Relaxed surfaces of Y2TiN3 (Immm)

Miller indices refer to the conventional cell with roughly a = 3.2 Å, b = 4.7 Å, c = 9.9 Å. A slab's termination, or an adsorbate's site, needn't be the most stable one. Unless it was free, the lattice is the bulk crystal's, which may come from another functional.

A (103) slab (15 N, 5 Ti and 10 Y atoms), relaxed in PBEsol with the first 6 atoms held:
30
Lattice="4.6753 0 0 -2.3376 6.9232 0 0 0 24.788" pbc="T T F"
N 2.338 4.548 12.265
Y 0 0.066 12.397
N 0 2.371 12.394
Ti 2.338 2.371 12.394
Y 0 4.676 12.391
N 2.338 0.194 12.523
N 0 2.048 7.737
Y 2.338 2.256 7.738
Y 0 4.718 7.756
N 2.338 0.007 7.853
N 2.338 4.808 7.92
Ti 2.338 6.912 8.071
N 0 4.657 10.023
N 2.338 6.859 9.978
Y 0 2.388 10.099
N 2.338 2.486 10.095
Ti 2.338 4.58 10.111
Y 2.338 0.06 10.151
Y 2.338 4.682 14.637
Ti 2.338 0.162 14.677
N 2.338 2.256 14.693
Y 0 2.354 14.689
N 0 0.085 14.765
N 0 4.806 14.81
Ti 0 4.754 16.717
N 2.338 4.735 16.935
N 0 6.857 16.868
Y 0 0.024 17.032
Y 2.338 2.487 17.05
N 0 2.694 17.051

A (010) slab (15 N, 5 Ti and 10 Y atoms), relaxed in PBEsol with the first 6 atoms held:
30
Lattice="3.2412 0 0 0 9.8578 0 0 0 24.6506" pbc="T T F"
Ti 0 0 12.325
N 1.621 1.459 12.325
Y 0 3.29 12.325
N 1.621 4.929 12.325
Y 0 6.568 12.325
N 1.621 8.398 12.325
N 1.621 1.442 7.706
Y 0 3.218 7.651
Y 0 6.64 7.651
N 1.621 8.416 7.706
N 1.621 4.929 7.8
Ti 0 0 7.965
N 0 0 9.935
N 0 3.444 9.912
Ti 1.621 4.929 9.884
N 0 6.414 9.912
Y 1.621 1.682 10.034
Y 1.621 8.176 10.034
Y 1.621 1.682 14.616
Y 1.621 8.176 14.616
N 0 0 14.716
N 0 3.444 14.739
N 0 6.414 14.739
Ti 1.621 4.929 14.767
Ti 0 0 16.686
N 1.621 1.442 16.944
N 1.621 4.929 16.851
N 1.621 8.416 16.944
Y 0 3.218 16.999
Y 0 6.64 16.999

A (101) slab (15 N, 5 Ti and 10 Y atoms), relaxed in PBEsol with the first 10 atoms held:
30
Lattice="4.6753 0 0 -2.3376 5.1885 0 0 0 29.7834" pbc="T T F"
Y 0 2.113 12.84
N 2.338 2.284 12.896
N 2.338 5.056 13.808
Y 2.338 0.039 13.864
N 0 3.164 14.892
Ti 2.338 3.164 14.892
Y 0 1.1 15.919
N 2.338 1.271 15.975
N 2.338 4.044 16.887
Y 0 4.215 16.943
Y 2.338 1.748 7.595
N 0 1.51 7.78
N 2.338 0.012 8.801
Ti 0 0.027 8.966
N 2.338 3.163 9.386
Y 0 3.131 9.588
N 0 0.837 10.734
Y 2.338 1.053 10.82
N 0 4.142 11.782
Ti 2.338 4.167 11.998
Ti 2.338 2.161 17.785
N 0 2.185 18.001
Y 0 0.086 18.963
N 2.338 0.302 19.049
Y 0 3.197 20.195
N 2.338 3.164 20.397
Ti 2.338 1.112 20.817
N 0 1.127 20.982
N 0 4.817 22.004
Y 2.338 4.58 22.188

A (105) slab (21 N, 7 Ti and 14 Y atoms), relaxed in PBEsol with the first 14 atoms held:
42
Lattice="4.6753 0 0 -2.3376 9.4843 0 0 0 26.5229" pbc="T T F"
Ti 0 7.892 11.577
N 2.338 7.892 11.577
N 2.338 0.551 11.982
Y 0 0.644 12.135
Y 2.338 2.887 12.703
N 0 2.98 12.857
Ti 0 5.123 13.261
N 2.338 5.123 13.261
N 0 7.266 13.666
Y 2.338 7.359 13.82
Y 2.338 0.118 14.388
N 0 0.211 14.541
Ti 0 2.354 14.946
N 2.338 2.354 14.946
Y 0 1.899 7.674
N 2.338 1.971 7.955
N 0 3.925 8.293
Ti 2.338 3.888 8.537
N 2.338 5.997 8.693
Y 0 6.139 8.752
Y 2.338 8.378 9.363
N 0 8.522 9.491
Ti 2.338 1.038 9.801
N 0 1.147 9.777
N 2.338 3.381 10.363
Y 0 3.427 10.552
Y 2.338 5.686 11.073
N 0 5.768 11.081
N 0 4.479 15.442
Y 2.338 4.56 15.45
Y 0 6.819 15.971
N 2.338 6.865 16.16
N 0 9.099 16.745
Ti 2.338 9.208 16.722
N 0 1.724 17.032
Y 2.338 1.868 17.16
Y 0 4.107 17.77
N 2.338 4.249 17.83
Ti 2.338 6.358 17.986
N 0 6.321 18.23
N 2.338 8.275 18.568
Y 0 8.347 18.849
